Relaxed structures from a DFT study of interstitial H in amorphous In-Ga-Zn oxide (In:Ga:Zn = 4:1:1)

They can include metastable forms and reference structures, such as a clean host or a free molecule. Learned potentials proposed many of the starting structures, and made any amorphous part.

A periodic cell (Ga12HIn48O102Zn12, charge -1), relaxed in r2SCAN:
175
Lattice="13.1745 0 0 0 13.1745 0 0 0 13.1745" pbc="T T T"
O 7.004 9.461 0.087
In 7.716 0.368 0.158
In 10.254 3.75 0.268
Zn 3.616 8.675 0.314
In 5.635 11.054 0.333
Ga 2.877 0.185 0.499
Ga 10.933 7.156 0.506
O 1.18 12.712 0.462
O 7.834 6.617 0.574
O 12.742 7.21 0.728
O 1.367 3.409 0.78
O 4.88 7.124 0.834
Ga 10.696 10.677 0.836
Ga 6.577 7.918 0.905
O 6.218 1.813 1.102
In 0.532 5.386 1.22
O 12.607 10.344 1.15
Zn 12.961 2.475 1.3
O 2.091 9.692 1.28
O 8.947 1.634 1.378
O 4.049 12.215 1.395
O 11.208 12.432 1.376
O 3.486 1.639 1.466
O 3.792 4.698 1.572
O 6.986 12.285 1.735
O 11.968 4.247 1.766
O 4.774 9.72 1.85
O 9.202 4.323 2.002
In 0.427 8.62 2.139
In 0.006 12.318 2.134
Zn 5.36 0.359 2.2
In 7.544 3.029 2.19
Ga 2.858 3.189 2.197
O 10.207 7.213 2.201
O 9.652 10.182 2.319
O 1.515 6.715 2.426
Ga 3.213 10.81 2.387
In 10.45 0.796 2.492
In 5.082 5.928 2.607
In 8.397 6.281 2.641
O 12.644 1.158 2.685
O 6.772 7.728 2.764
Zn 8.295 11.481 2.972
O 6.784 4.905 3.135
O 1.786 11.972 3.169
Ga 10.301 8.745 3.277
O 1.458 3.265 3.458
In 10.778 4.27 3.53
O 12.087 8.852 3.578
In 5.543 9.225 3.737
O 4.193 7.435 3.785
O 4.148 3.248 3.879
O 10.345 2.265 4.009
Ga 2.31 7.09 3.988
O 9.571 12.75 4.042
O 4.933 0.427 4.082
O 7.212 2.48 4.218
O 1.531 8.731 4.195
O 3.946 10.796 4.2
O 6.989 10.743 4.295
In 13.062 2.092 4.537
O 9.359 5.502 4.495
Ga 5.404 2.163 4.665
O 9.201 8.323 4.664
In 2.747 12.885 4.792
O 12.342 4.026 4.903
In 2.543 3.737 5.165
O 2.743 5.798 5.177
In 8.889 1.386 5.258
Zn 2.468 9.951 5.324
In 7.707 4.56 5.388
Zn 12.696 8.633 5.379
In 5.834 12.117 5.498
O 12.556 0.319 5.564
O 1.783 1.439 5.652
In 4.697 6.674 5.72
O 6.069 8.368 5.686
In 10.895 12.148 5.676
In 7.984 9.536 5.844
O 7.31 0.296 6.148
O 5.881 5.101 6.143
Zn 9.752 7.001 6.098
O 11.814 10.348 6.197
O 1.66 11.599 6.218
Zn 12.246 5.242 6.32
O 11.721 7.156 6.348
O 5.278 2.349 6.491
O 4.132 12.945 6.465
O 8.488 3.02 6.633
O 9.257 11.064 6.573
O 9.955 0.469 6.9
O 0.96 8.643 6.888
O 3.684 9.827 6.897
Ga 0.501 0.579 7.116
O 6.604 10.748 7.142
O 2.734 3.638 7.18
O 8.484 5.793 7.157
O 3.711 7.22 7.405
In 3.542 1.761 7.51
O 0.66 5.499 7.489
O 9.063 8.495 7.454
In 0.237 10.575 7.533
In 6.899 1.945 7.729
In 5.485 9.037 7.689
In 3.182 11.719 7.829
In 8.086 12.327 7.85
O 12.771 2.079 7.878
Zn 6.314 5.384 8.033
Ga 2.579 8.614 8.015
O 11.382 4.904 8.093
In 12.911 7.307 8.223
In 10.299 10.043 8.177
O 12.668 12.46 8.208
O 2.023 0.442 8.272
In 9.401 4.298 8.282
In 2.685 5.482 8.258
In 10.983 1.126 8.528
O 6.462 7.336 8.559
O 6.414 0.093 8.706
In 13.126 3.924 8.83
O 12.159 9.326 8.826
H 8.325 1.342 8.933
O 1.94 10.254 8.851
O 6.987 3.715 9.018
O 4.597 5.338 9.193
O 1.764 7.35 9.173
In 8.506 7.452 9.158
O 9.662 11.848 9.211
O 4.114 1.877 9.531
O 10.062 2.75 9.516
O 4.373 8.982 9.499
O 3.952 12.136 9.749
O 1.716 4.449 9.849
O 9.265 5.687 10.031
Zn 12.992 12.221 10.121
O 9.742 9.042 10.156
In 5.16 3.656 10.33
In 2.468 0.588 10.404
O 12.414 6.968 10.381
In 5.235 7.195 10.36
In 5.495 0.203 10.55
O 11.666 0.575 10.478
In 3.133 10.368 10.605
In 8.295 2.369 10.661
Zn 11.155 5.483 10.752
O 12.348 3.859 10.876
In 11.829 8.998 10.955
O 1.514 11.919 11.007
O 7.458 7.697 11.064
In 1.374 7.132 11.193
In 10.169 12.31 11.202
O 0.95 1.779 11.269
O 6.249 2.076 11.328
Ga 12.265 2.069 11.388
O 11.975 11.103 11.418
O 5.856 5.444 11.582
O 0.791 9.083 11.597
O 8.956 0.709 11.72
O 3.521 7.368 11.716
In 1.675 3.663 11.769
In 8.002 5.713 11.877
O 3.8 3.616 12.026
In 8.64 9.262 11.986
O 3.744 0.639 12.105
O 6.42 12.376 12.116
O 8.534 3.719 12.242
O 3.986 10.242 12.413
O 1.659 5.635 12.585
O 10.435 5.74 12.619
In 0.761 10.829 12.703
O 9.364 11.154 12.74
In 3.98 5.587 12.799
O 10.586 8.789 12.849
Zn 4.806 2.191 12.965
O 11.599 2.181 13.089

A periodic cell (Ga12HIn48O102Zn12, charge -1), relaxed in HSE06:
175
Lattice="13.1745 0 0 0 13.1745 0 0 0 13.1745" pbc="T T T"
O 7.017 9.456 0.077
In 7.71 0.353 0.174
In 10.262 3.788 0.247
Zn 3.622 8.683 0.327
In 5.644 11.042 0.326
Ga 2.891 0.176 0.488
O 7.825 6.605 0.549
Ga 10.933 7.166 0.512
O 1.198 12.692 0.455
O 1.353 3.439 0.778
O 4.893 7.122 0.824
O 12.733 7.217 0.756
Ga 6.587 7.918 0.901
Ga 10.709 10.698 0.861
O 6.222 1.798 1.109
O 12.619 10.364 1.143
In 0.529 5.405 1.206
Zn 12.938 2.51 1.308
O 2.108 9.677 1.315
O 8.924 1.567 1.422
O 3.47 1.651 1.429
O 4.056 12.21 1.39
O 11.228 12.438 1.428
O 3.787 4.71 1.566
O 6.994 12.255 1.731
O 11.966 4.278 1.775
O 4.803 9.724 1.846
O 9.205 4.282 1.979
In 0.431 8.627 2.139
In 0.031 12.346 2.128
Zn 5.384 0.325 2.209
In 7.555 2.991 2.208
Ga 2.854 3.195 2.174
O 10.158 7.228 2.181
O 9.666 10.189 2.33
O 1.525 6.72 2.405
Ga 3.222 10.809 2.388
In 10.446 0.786 2.534
In 5.094 5.927 2.586
In 8.387 6.233 2.597
O 12.642 1.179 2.694
O 6.788 7.72 2.754
Zn 8.299 11.476 2.995
O 6.777 4.883 3.076
O 1.797 12.002 3.168
Ga 10.291 8.735 3.278
O 1.49 3.253 3.469
In 10.77 4.243 3.528
O 12.081 8.814 3.554
In 5.557 9.218 3.731
O 4.215 7.42 3.775
O 4.171 3.221 3.866
O 10.288 2.267 4.008
Ga 2.326 7.084 3.962
O 4.964 0.408 4.093
O 9.581 12.746 4.083
O 7.216 2.485 4.236
O 1.52 8.7 4.218
O 3.934 10.758 4.185
O 6.983 10.742 4.319
In 13.114 2.091 4.538
O 9.342 5.483 4.451
Ga 5.417 2.147 4.673
O 9.225 8.359 4.7
In 2.748 12.864 4.809
O 12.329 3.994 4.895
In 2.601 3.743 5.142
O 2.765 5.793 5.146
In 8.889 1.386 5.289
Zn 2.476 9.93 5.332
In 7.725 4.563 5.4
Zn 12.693 8.639 5.367
In 5.851 12.124 5.523
O 12.552 0.349 5.577
O 1.796 1.419 5.654
In 4.696 6.688 5.719
O 6.06 8.382 5.689
In 10.907 12.158 5.711
In 7.991 9.553 5.863
O 5.897 5.126 6.117
Zn 9.757 7.024 6.113
O 7.325 0.29 6.174
O 11.85 10.371 6.159
O 1.669 11.58 6.22
Zn 12.256 5.232 6.31
O 11.732 7.152 6.355
O 5.276 2.32 6.499
O 4.133 12.916 6.46
O 8.476 3.02 6.648
O 9.274 11.065 6.613
O 9.967 0.474 6.93
O 0.964 8.648 6.916
O 3.688 9.821 6.918
Ga 0.494 0.58 7.126
O 2.755 3.645 7.149
O 8.504 5.789 7.128
O 6.614 10.743 7.156
O 3.69 7.202 7.396
In 3.531 1.767 7.51
O 0.651 5.506 7.506
O 9.043 8.504 7.483
In 0.236 10.567 7.53
In 6.896 1.946 7.744
In 5.489 9.04 7.688
In 3.168 11.716 7.826
O 12.782 2.074 7.91
In 8.087 12.329 7.875
Zn 6.28 5.377 8.024
Ga 2.59 8.611 8.037
O 11.373 4.843 8.053
In 12.925 7.323 8.213
In 10.273 10.041 8.218
O 12.686 12.445 8.197
O 2.029 0.445 8.267
In 9.39 4.317 8.282
In 2.671 5.47 8.257
In 10.971 1.202 8.528
O 6.45 7.333 8.563
O 6.423 0.099 8.723
In 13.118 3.931 8.827
O 12.138 9.341 8.817
H 8.322 1.337 8.946
O 1.95 10.253 8.867
O 6.952 3.717 9.009
O 4.574 5.336 9.194
O 1.77 7.341 9.185
In 8.483 7.468 9.176
O 9.608 11.808 9.252
O 4.099 1.883 9.525
O 10.018 2.774 9.519
O 4.372 8.975 9.493
O 3.957 12.15 9.733
O 1.724 4.386 9.82
O 9.252 5.707 10.018
Zn 12.982 12.238 10.105
O 9.739 9.033 10.172
In 5.142 3.656 10.321
O 12.409 6.982 10.347
In 5.21 7.185 10.346
In 2.466 0.599 10.398
O 11.644 0.598 10.463
In 5.495 0.209 10.552
In 3.169 10.401 10.596
In 8.283 2.362 10.677
Zn 11.152 5.5 10.744
O 12.332 3.858 10.845
In 11.816 9 10.947
O 1.514 11.93 10.995
O 7.458 7.703 11.067
In 1.37 7.161 11.195
In 10.159 12.323 11.2
O 0.952 1.787 11.281
O 6.236 2.087 11.315
Ga 12.269 2.08 11.384
O 11.969 11.118 11.398
O 5.841 5.456 11.562
O 0.736 9.074 11.629
O 8.937 0.703 11.734
O 3.514 7.358 11.718
In 1.683 3.669 11.759
In 7.971 5.713 11.855
O 3.799 3.632 12.025
In 8.657 9.257 12
O 3.74 0.635 12.088
O 6.399 12.39 12.13
O 8.55 3.741 12.218
O 4 10.232 12.4
O 1.63 5.638 12.551
O 10.465 5.751 12.616
In 0.715 10.853 12.667
O 9.4 11.15 12.741
In 3.976 5.593 12.795
O 10.593 8.782 12.836
Zn 4.804 2.185 12.965
O 11.592 2.222 13.076

A periodic cell (Ga12HIn48O102Zn12, charge -1), relaxed in r2SCAN:
175
Lattice="13.1745 0 0 0 13.1745 0 0 0 13.1745" pbc="T T T"
O 7.036 9.468 0.005
In 7.903 0.134 0.132
In 10.363 3.868 0.235
Zn 3.648 8.684 0.313
In 5.645 11.04 0.326
Ga 10.894 7.315 0.436
O 1.218 12.739 0.437
Ga 2.914 0.221 0.486
O 7.775 6.486 0.566
O 12.709 7.287 0.684
O 1.391 3.475 0.792
O 4.937 7.161 0.819
Ga 6.665 7.919 0.841
Ga 10.698 10.692 0.768
O 6.265 1.764 1.121
O 12.639 10.371 1.142
In 0.515 5.462 1.162
O 8.988 1.509 1.299
O 2.118 9.725 1.253
O 11.243 12.447 1.335
O 3.5 1.696 1.417
Zn 13.008 2.53 1.37
O 4.085 12.246 1.377
O 3.855 4.737 1.579
O 7.012 12.207 1.715
O 11.996 4.313 1.769
O 4.794 9.742 1.842
O 9.24 4.276 1.969
O 10.164 7.292 2.125
In 0.432 8.664 2.122
In 0.034 12.342 2.109
Zn 5.448 0.33 2.2
In 7.634 2.931 2.175
Ga 2.893 3.233 2.193
O 1.556 6.777 2.325
O 9.693 10.219 2.289
Ga 3.236 10.839 2.374
In 10.481 0.775 2.501
In 5.193 5.955 2.589
In 8.438 6.238 2.594
O 12.659 1.175 2.705
O 6.829 7.745 2.721
Zn 8.333 11.463 2.976
O 1.819 12.01 3.142
O 6.852 4.874 3.198
Ga 10.307 8.774 3.255
O 1.481 3.254 3.457
In 10.802 4.234 3.542
O 12.096 8.816 3.582
O 4.235 7.454 3.745
In 5.586 9.248 3.718
O 10.236 2.27 3.937
O 4.158 3.252 3.855
Ga 2.346 7.109 3.898
O 9.57 12.718 4.04
O 4.949 0.395 4.077
O 7.202 2.301 4.14
O 1.548 8.735 4.159
O 3.955 10.792 4.18
O 7.019 10.779 4.322
O 9.417 5.539 4.459
In 13.142 2.059 4.57
Ga 5.407 2.16 4.622
O 9.241 8.388 4.673
In 2.806 12.871 4.784
O 12.348 3.967 4.927
In 2.575 3.775 5.148
O 2.729 5.831 5.113
In 8.852 1.355 5.264
Zn 2.506 9.921 5.303
In 7.729 4.673 5.39
Zn 12.704 8.593 5.379
O 12.698 0.239 5.525
In 5.917 12.178 5.532
O 1.885 1.445 5.676
In 4.671 6.731 5.699
O 6.097 8.407 5.677
In 10.905 12.157 5.678
In 8.017 9.585 5.86
O 5.856 5.144 6.084
Zn 9.772 7.025 6.082
O 11.795 10.342 6.214
O 1.719 11.579 6.199
O 7.358 0.263 6.413
Zn 12.161 5.168 6.376
O 11.731 7.124 6.387
O 5.289 2.332 6.451
O 8.423 3.054 6.547
O 4.195 12.946 6.493
O 10.16 0.619 6.7
O 9.226 11.126 6.699
O 0.987 8.638 6.87
O 3.713 9.787 6.881
Ga 0.529 0.556 7.133
O 8.535 5.813 7.146
O 2.758 3.678 7.165
O 6.543 10.805 7.181
O 3.681 7.17 7.401
O 9.077 8.522 7.426
In 3.539 1.783 7.465
In 0.284 10.572 7.499
O 0.58 5.468 7.553
In 6.941 2.01 7.701
In 5.522 9.047 7.701
In 3.219 11.7 7.798
O 12.774 1.994 7.933
Zn 6.175 5.397 7.985
Ga 2.622 8.603 8.027
O 11.266 4.64 8.058
In 12.944 7.336 8.226
In 10.375 10.047 8.15
In 7.976 12.086 8.204
O 12.744 12.43 8.226
O 2.072 0.435 8.273
In 9.258 4.196 8.334
In 2.637 5.465 8.3
In 10.966 0.963 8.521
O 6.449 7.319 8.516
In 13.072 3.856 8.844
O 12.24 9.361 8.826
O 1.994 10.261 8.844
O 6.924 3.783 8.888
In 8.513 7.409 9.075
O 9.962 12.11 9.126
O 7.08 0.54 9.205
O 9.464 2.296 9.242
O 4.545 5.361 9.243
O 1.773 7.35 9.18
O 4.194 1.879 9.489
O 4.366 8.959 9.478
O 4.101 12.161 9.681
O 1.663 4.376 9.861
O 9.267 5.655 9.985
O 9.841 9.011 10.055
O 7.604 10.812 10.111
Zn 13.009 12.2 10.139
In 5.247 3.698 10.329
In 2.478 0.608 10.378
O 12.42 6.985 10.364
In 5.281 7.21 10.365
O 11.706 0.632 10.534
In 5.47 0.346 10.587
In 3.227 10.422 10.57
Zn 11.136 5.537 10.707
H 7.069 11.382 10.702
O 12.12 3.796 10.791
In 11.835 9.04 10.949
In 8.389 1.929 11.011
O 7.496 7.669 10.999
O 1.575 11.927 10.983
In 1.389 7.181 11.202
In 10.187 12.429 11.195
O 1.001 1.818 11.301
O 6.265 2.168 11.409
O 11.96 11.155 11.442
Ga 12.336 2.086 11.458
O 5.905 5.457 11.569
O 0.766 9.108 11.594
In 8.484 9.51 11.645
O 3.547 7.393 11.724
In 1.787 3.669 11.803
In 8.053 5.683 11.834
O 3.873 3.65 12.037
O 3.759 0.673 12.07
O 6.431 12.379 12.076
O 8.704 3.681 12.157
O 3.995 10.265 12.405
O 1.667 5.658 12.553
O 10.424 5.859 12.579
In 0.832 10.837 12.712
In 4.038 5.623 12.805
O 10.525 8.968 12.801
O 9.294 11.371 12.752
Zn 4.874 2.238 13.02
O 11.652 2.222 13.144

A periodic cell (Ga12HIn48O102Zn12, charge -1), relaxed in HSE06:
175
Lattice="13.1745 0 0 0 13.1745 0 0 0 13.1745" pbc="T T T"
In 7.923 0.099 0.121
In 10.366 3.899 0.226
Zn 3.658 8.686 0.323
In 5.652 11.032 0.316
Ga 10.887 7.332 0.442
O 1.243 12.715 0.435
Ga 2.931 0.216 0.475
O 7.769 6.479 0.549
O 12.691 7.296 0.721
O 1.381 3.51 0.797
O 4.953 7.156 0.816
Ga 6.676 7.921 0.843
Ga 10.714 10.703 0.78
O 6.265 1.766 1.136
O 12.656 10.383 1.14
In 0.507 5.482 1.152
O 8.984 1.447 1.312
O 2.126 9.72 1.27
O 3.479 1.714 1.378
Zn 12.992 2.565 1.38
O 4.095 12.243 1.37
O 11.269 12.447 1.376
O 3.868 4.748 1.578
O 7.026 12.185 1.701
O 11.987 4.344 1.78
O 4.817 9.747 1.835
O 9.231 4.248 1.949
O 10.119 7.312 2.112
In 0.432 8.672 2.128
In 0.059 12.365 2.101
Zn 5.483 0.302 2.203
In 7.663 2.879 2.192
Ga 2.896 3.241 2.178
O 1.564 6.787 2.303
O 9.706 10.226 2.294
Ga 3.242 10.84 2.368
In 10.482 0.76 2.526
In 5.216 5.954 2.582
In 8.434 6.202 2.564
O 12.66 1.193 2.715
O 6.839 7.737 2.716
Zn 8.338 11.46 2.994
O 1.827 12.03 3.145
O 6.858 4.868 3.204
Ga 10.299 8.772 3.256
O 1.512 3.255 3.47
In 10.794 4.211 3.541
O 12.088 8.8 3.572
O 4.253 7.44 3.738
In 5.59 9.242 3.712
O 4.177 3.224 3.839
O 10.157 2.277 3.904
Ga 2.359 7.101 3.872
O 4.951 0.358 4.08
O 7.191 2.236 4.123
O 9.588 12.713 4.066
O 1.536 8.702 4.177
O 3.938 10.749 4.162
O 7.011 10.779 4.341
O 9.417 5.531 4.43
In 0.028 2.056 4.568
Ga 5.408 2.124 4.615
O 9.257 8.422 4.699
In 2.81 12.853 4.797
O 12.326 3.922 4.924
In 2.635 3.779 5.133
O 2.747 5.826 5.083
In 8.845 1.358 5.276
Zn 2.506 9.905 5.306
In 7.74 4.712 5.4
Zn 12.702 8.592 5.375
O 12.7 0.268 5.547
In 5.93 12.182 5.555
O 1.908 1.433 5.673
In 4.66 6.745 5.699
O 6.084 8.419 5.679
In 10.91 12.173 5.706
In 8.016 9.596 5.875
O 5.864 5.178 6.071
Zn 9.784 7.048 6.089
O 11.8 10.365 6.219
O 1.722 11.559 6.201
O 7.365 0.26 6.42
O 5.275 2.296 6.445
Zn 12.168 5.15 6.37
O 11.744 7.115 6.391
O 8.389 3.065 6.533
O 4.194 12.912 6.489
O 10.167 0.638 6.706
O 9.227 11.129 6.727
O 0.983 8.642 6.894
O 3.71 9.777 6.898
O 2.78 3.684 7.142
O 8.557 5.817 7.132
Ga 0.511 0.558 7.158
O 6.554 10.793 7.197
O 3.655 7.151 7.395
O 9.067 8.531 7.445
In 3.527 1.784 7.465
In 0.285 10.565 7.506
O 0.566 5.462 7.573
In 6.929 2.013 7.695
In 5.517 9.047 7.7
In 3.204 11.695 7.798
O 12.765 1.977 7.985
O 11.251 4.592 8.03
Zn 6.135 5.393 7.982
Ga 2.622 8.596 8.039
In 12.948 7.34 8.224
In 10.372 10.05 8.156
In 7.971 12.087 8.22
O 12.758 12.412 8.23
O 2.072 0.439 8.272
In 9.247 4.202 8.326
In 2.619 5.448 8.305
In 10.935 0.992 8.536
O 6.439 7.319 8.517
In 13.052 3.855 8.848
O 12.226 9.364 8.82
O 6.89 3.782 8.869
O 2.005 10.255 8.859
In 8.498 7.416 9.079
O 9.956 12.13 9.128
O 7.041 0.53 9.175
O 9.423 2.307 9.241
O 4.522 5.358 9.249
O 1.772 7.339 9.188
O 4.177 1.88 9.486
O 4.374 8.953 9.48
O 4.105 12.17 9.666
O 1.659 4.326 9.842
O 9.255 5.666 9.97
O 9.838 9.028 10.059
O 7.626 10.846 10.149
Zn 13.009 12.212 10.142
In 5.234 3.696 10.322
O 12.409 6.999 10.342
In 2.476 0.618 10.377
In 5.266 7.199 10.354
O 11.69 0.647 10.541
In 5.471 0.353 10.583
In 3.264 10.447 10.561
Zn 11.128 5.552 10.707
H 7.099 11.413 10.745
O 12.101 3.798 10.774
In 11.825 9.045 10.94
In 8.39 1.943 11.035
O 7.5 7.674 10.99
O 1.583 11.932 10.982
In 1.39 7.201 11.2
In 10.191 12.427 11.184
O 1.004 1.829 11.316
O 6.261 2.177 11.391
O 11.96 11.159 11.432
Ga 12.338 2.1 11.456
O 5.901 5.465 11.55
O 0.727 9.096 11.621
In 8.489 9.509 11.646
O 3.545 7.373 11.728
In 1.792 3.68 11.8
In 8.038 5.687 11.819
O 3.871 3.668 12.036
O 3.762 0.667 12.053
O 8.722 3.706 12.138
O 6.423 12.384 12.077
O 4.009 10.253 12.393
O 1.628 5.663 12.524
O 10.437 5.875 12.581
In 0.819 10.839 12.697
In 4.05 5.626 12.807
O 10.53 8.978 12.797
O 9.323 11.389 12.754
Zn 4.882 2.237 13.021
O 11.653 2.268 13.136
O 7.046 9.463 13.17

A periodic cell (Ga12In48O102Zn12), relaxed in r2SCAN:
174
Lattice="13.1745 0 0 0 13.1745 0 0 0 13.1745" pbc="T T T"
In 10.328 3.885 0.189
In 7.862 0.098 0.331
Zn 3.627 8.684 0.32
In 5.623 11.056 0.35
Ga 10.814 7.374 0.385
Ga 2.889 0.224 0.504
O 1.197 12.735 0.462
O 7.756 6.552 0.553
O 12.637 7.321 0.632
O 1.353 3.487 0.815
O 4.921 7.172 0.8
Ga 6.634 7.972 0.839
Ga 10.672 10.784 0.788
In 0.454 5.497 1.132
O 12.597 10.376 1.086
O 9.02 1.55 1.174
O 6.262 1.771 1.223
O 2.087 9.727 1.254
O 3.473 1.702 1.445
Zn 12.961 2.554 1.368
O 4.053 12.247 1.401
O 11.279 12.437 1.528
O 3.816 4.765 1.591
O 11.953 4.344 1.741
O 4.773 9.737 1.843
O 9.196 4.339 1.895
O 6.945 12.172 1.857
O 10.147 7.319 2.097
In 0.375 8.678 2.093
In 7.689 2.925 2.232
Ga 2.857 3.254 2.196
In 0.051 12.372 2.169
Zn 5.395 0.323 2.251
O 1.482 6.793 2.328
O 9.639 10.241 2.271
Ga 3.208 10.831 2.383
In 10.457 0.823 2.503
In 5.186 5.973 2.57
In 8.416 6.285 2.585
O 12.619 1.245 2.739
O 6.799 7.775 2.712
Zn 8.322 11.456 3.061
O 6.846 4.91 3.218
Ga 10.284 8.803 3.223
O 1.814 12.011 3.176
O 1.479 3.284 3.499
In 10.769 4.254 3.499
O 12.066 8.878 3.564
O 4.212 7.45 3.743
In 5.55 9.254 3.73
O 9.927 2.371 3.778
O 4.151 3.283 3.846
Ga 2.318 7.121 3.885
O 4.917 0.38 4.129
O 9.537 12.765 4.053
O 7.15 2.327 4.186
O 1.512 8.743 4.157
O 3.924 10.771 4.187
O 9.397 5.541 4.44
O 6.981 10.769 4.379
In 0.036 2.051 4.594
Ga 5.357 2.157 4.614
O 9.207 8.373 4.62
In 2.834 12.841 4.817
O 12.242 3.88 4.931
O 2.701 5.861 5.129
In 2.605 3.805 5.165
In 8.813 1.355 5.269
In 7.688 4.656 5.344
Zn 12.727 8.616 5.342
Zn 2.478 9.911 5.323
O 12.73 0.222 5.523
In 5.925 12.15 5.606
O 1.92 1.426 5.707
In 4.666 6.705 5.691
O 6.083 8.387 5.676
In 10.891 12.179 5.688
In 7.999 9.548 5.854
Zn 9.79 7.006 6
O 5.841 5.114 6.128
O 11.804 10.361 6.22
O 1.73 11.583 6.236
Zn 12.24 5.174 6.306
O 11.758 7.115 6.317
O 5.236 2.334 6.446
O 7.365 0.237 6.482
O 4.223 12.925 6.548
O 10.228 0.728 6.629
O 8.369 3.058 6.566
O 9.202 11.107 6.632
O 1 8.649 6.855
O 3.717 9.787 6.887
Ga 0.564 0.528 7.137
O 8.533 5.792 7.106
O 2.761 3.678 7.178
O 6.558 10.777 7.286
O 3.716 7.184 7.413
O 9.085 8.466 7.361
In 3.507 1.771 7.48
O 0.622 5.456 7.515
In 0.287 10.572 7.529
In 6.87 1.978 7.653
In 5.505 8.994 7.699
In 3.235 11.682 7.84
O 12.81 1.985 7.939
O 11.356 4.722 8.037
Zn 6.193 5.348 8.018
Ga 2.605 8.595 8.002
In 10.393 9.98 8.043
In 9.39 4.206 8.18
In 12.94 7.306 8.188
O 2.094 0.416 8.305
In 2.644 5.476 8.289
In 8.022 12.054 8.273
O 12.807 12.439 8.259
In 11.011 0.946 8.501
O 6.459 7.267 8.506
In 13.115 3.846 8.84
O 12.243 9.307 8.788
O 2.009 10.235 8.864
O 10.128 12.131 8.856
O 6.899 3.661 9.017
In 8.53 7.346 9.018
O 9.585 2.375 9.228
O 4.55 5.333 9.218
O 1.771 7.337 9.158
O 7.186 0.637 9.289
O 4.209 1.837 9.495
O 4.423 8.96 9.516
O 4.124 12.14 9.733
O 1.701 4.353 9.865
O 9.229 5.574 9.939
O 9.85 8.892 9.987
Zn 12.97 12.226 10.185
O 12.422 6.936 10.337
O 8.157 11.143 10.296
In 2.477 0.582 10.41
In 5.052 3.666 10.36
In 5.27 7.183 10.364
In 5.522 0.282 10.633
O 11.512 0.561 10.591
In 8.033 2.508 10.559
In 3.22 10.384 10.589
Zn 11.111 5.506 10.667
O 12.121 3.768 10.775
In 11.829 8.972 10.91
In 10.06 12.036 10.939
O 7.457 7.658 10.952
O 1.549 11.91 11.002
In 1.377 7.167 11.181
O 0.924 1.778 11.265
Ga 12.242 2.025 11.431
O 11.909 11.06 11.354
O 6.19 2.174 11.468
O 5.863 5.427 11.569
O 0.763 9.092 11.582
In 8.413 9.476 11.556
O 3.519 7.377 11.713
In 1.693 3.638 11.819
In 8.025 5.731 11.841
O 3.745 0.672 12.094
O 3.791 3.623 12.092
O 8.64 3.702 12.128
O 6.416 12.537 12.264
O 3.986 10.272 12.425
O 1.618 5.645 12.54
O 10.357 5.894 12.528
In 0.834 10.817 12.726
In 3.988 5.619 12.812
O 10.397 9.046 12.762
O 9.368 11.737 12.876
Zn 4.862 2.221 13.09
O 11.619 2.251 13.135
O 7.026 9.507 13.144
